Relaxed surfaces of Pd2In (Pnma)

Miller indices refer to the conventional cell with roughly a = 5.7 Å, b = 4.2 Å, c = 8.3 Å. A slab's termination, or an adsorbate's site, needn't be the most stable one. Unless it was free, the lattice is the bulk crystal's, which may come from another functional.

A (013) slab (16 In and 32 Pd atoms), relaxed in r2SCAN:
48
Lattice="5.6539 0 0 0 15.1612 0 0 0 21.5516" pbc="T T F"
In 0.956 2.115 7.129
In 1.871 9.695 7.129
Pd 1.881 4.703 7.314
In 4.654 4.889 7.316
Pd 0.396 7.259 7.349
Pd 0.946 12.284 7.314
In 3.827 12.469 7.316
Pd 2.431 14.84 7.349
Pd 3.735 2.301 7.42
Pd 4.746 9.882 7.42
Pd 3.246 7.364 7.497
Pd 5.235 14.945 7.497
Pd 0.359 3.686 9.494
In 1.844 6.244 9.532
Pd 2.468 11.267 9.494
In 0.983 13.824 9.532
Pd 1.924 1.23 9.579
Pd 0.903 8.81 9.579
In 4.654 1.305 9.738
Pd 3.205 3.86 9.725
Pd 4.775 6.325 9.699
In 3.827 8.886 9.738
Pd 5.275 11.441 9.725
Pd 3.706 13.906 9.699
Pd 0.378 0.173 11.826
In 1.827 2.729 11.814
Pd 2.448 7.754 11.826
In 1 10.309 11.814
Pd 0.879 5.289 11.852
Pd 1.948 12.869 11.852
Pd 4.751 2.804 11.973
In 3.81 5.37 12.02
Pd 3.73 10.384 11.973
In 4.671 12.951 12.02
Pd 3.186 0.348 12.058
Pd 5.295 7.928 12.058
Pd 0.908 1.733 14.131
Pd 2.408 4.25 14.055
Pd 1.919 9.313 14.131
Pd 0.419 11.831 14.055
Pd 5.258 4.355 14.203
In 1 6.725 14.235
Pd 3.773 6.911 14.238
Pd 3.223 11.935 14.203
In 1.827 14.306 14.235
Pd 4.708 14.491 14.238
In 3.783 1.919 14.423
In 4.698 9.499 14.423

A (013) slab with O added as an adsorbate (16 In, 1 O and 32 Pd atoms), relaxed in r2SCAN with the first 24 atoms held:
49
Lattice="5.6539 0 0 0 15.1612 0 0 0 21.5516" pbc="T T F"
In 0.956 2.115 5.879
In 1.871 9.695 5.879
Pd 1.881 4.703 6.064
In 4.654 4.889 6.066
Pd 0.396 7.259 6.099
Pd 0.946 12.284 6.064
In 3.827 12.469 6.066
Pd 2.431 14.84 6.099
Pd 3.735 2.301 6.17
Pd 3.246 7.364 6.247
Pd 4.746 9.882 6.17
Pd 5.235 14.945 6.247
Pd 0.359 3.686 8.244
Pd 2.468 11.267 8.244
Pd 1.924 1.23 8.329
In 1.844 6.244 8.282
Pd 0.903 8.81 8.329
In 0.983 13.824 8.282
Pd 4.775 6.325 8.449
Pd 3.706 13.906 8.449
In 4.654 1.305 8.488
Pd 3.205 3.86 8.475
In 3.827 8.886 8.488
Pd 5.275 11.441 8.475
Pd 0.406 0.188 10.593
In 1.782 2.71 10.571
Pd 0.867 5.299 10.587
Pd 2.439 7.763 10.574
In 1.014 10.3 10.562
Pd 1.952 12.884 10.616
Pd 3.745 10.367 10.72
Pd 3.201 0.326 10.804
Pd 4.685 2.792 10.752
In 3.789 5.377 10.76
Pd 5.285 7.919 10.809
In 4.676 12.933 10.754
Pd 2.367 4.276 12.777
Pd 0.435 11.797 12.794
Pd 0.696 1.885 12.921
Pd 5.194 4.413 12.93
Pd 1.917 9.284 12.882
Pd 3.233 11.887 12.948
Pd 4.786 14.43 12.922
In 0.961 6.728 13.001
Pd 3.734 6.928 12.987
In 1.866 14.235 13.066
In 3.731 1.914 13.212
In 4.705 9.49 13.186
O 2.173 0.862 14.113

A (013) slab with O added as an adsorbate (16 In, 1 O and 32 Pd atoms), relaxed in r2SCAN with the first 24 atoms held:
49
Lattice="5.6539 0 0 0 15.1612 0 0 0 21.5516" pbc="T T F"
In 0.956 2.115 5.879
In 1.871 9.695 5.879
Pd 1.881 4.703 6.064
In 4.654 4.889 6.066
Pd 0.396 7.259 6.099
Pd 0.946 12.284 6.064
In 3.827 12.469 6.066
Pd 2.431 14.84 6.099
Pd 3.735 2.301 6.17
Pd 3.246 7.364 6.247
Pd 4.746 9.882 6.17
Pd 5.235 14.945 6.247
Pd 0.359 3.686 8.244
Pd 2.468 11.267 8.244
Pd 1.924 1.23 8.329
In 1.844 6.244 8.282
Pd 0.903 8.81 8.329
In 0.983 13.824 8.282
Pd 4.775 6.325 8.449
Pd 3.706 13.906 8.449
In 4.654 1.305 8.488
Pd 3.205 3.86 8.475
In 3.827 8.886 8.488
Pd 5.275 11.441 8.475
Pd 0.384 0.176 10.571
In 1.825 2.716 10.56
Pd 0.889 5.29 10.619
Pd 2.468 7.731 10.567
In 1.025 10.301 10.556
Pd 1.965 12.876 10.597
Pd 4.745 2.795 10.727
Pd 3.792 10.363 10.744
Pd 3.194 0.338 10.808
In 3.832 5.364 10.77
Pd 5.315 7.912 10.834
In 4.691 12.947 10.762
Pd 2.407 4.215 12.785
Pd 2.043 9.343 12.814
Pd 0.472 11.851 12.795
Pd 0.906 1.705 12.878
Pd 3.277 11.956 12.948
Pd 5.265 4.298 12.955
In 0.996 6.709 13.045
Pd 3.647 6.759 13.047
In 1.858 14.299 13.001
Pd 4.737 14.494 12.982
In 3.771 1.894 13.18
In 4.754 9.578 13.283
O 5.202 7.752 14.171
